Relaxed crystal structures

V2Te2O9 (Fdd2), relaxed in r2SCAN:
{"group": "Fdd2", "cell": {"a": 6.82, "b": 28.246, "c": 7.191}, "sites": [["V", "16b", 0.0518, 0.1594, 0], ["Te", "16b", 0.0668, 0.2024, 0.4535], ["O", "8a", 0, 0, 0.1203], ["O", "16b", 0.0036, 0.0961, 0.2053], ["O", "16b", 0.0221, 0.3055, 0.7089], ["O", "16b", 0.035, 0.108, 0.8248], ["O", "16b", 0.1053, 0.2022, 0.8634]]}
